Relaxed surfaces of NbSe2 (P63/mmc)

Miller indices refer to the conventional cell with roughly a = 3.5 Å, c = 12.5 Å. A slab's termination, or an adsorbate's site, needn't be the most stable one. Unless it was free, the lattice is the bulk crystal's, which may come from another functional.

A (0001) slab (2 Nb and 4 Se atoms, net moment 1.8 μB), relaxed in r2SCAN+rVV10:
6
Lattice="3.4752 0 0 -1.7376 3.0096 0 0 0 24.5173" pbc="T T F"
Se 1.738 1.003 7.377
Nb 0 0 9.051
Se 1.738 1.003 10.714
Se 0 2.006 13.804
Nb 0 0 15.466
Se 0 2.006 17.141
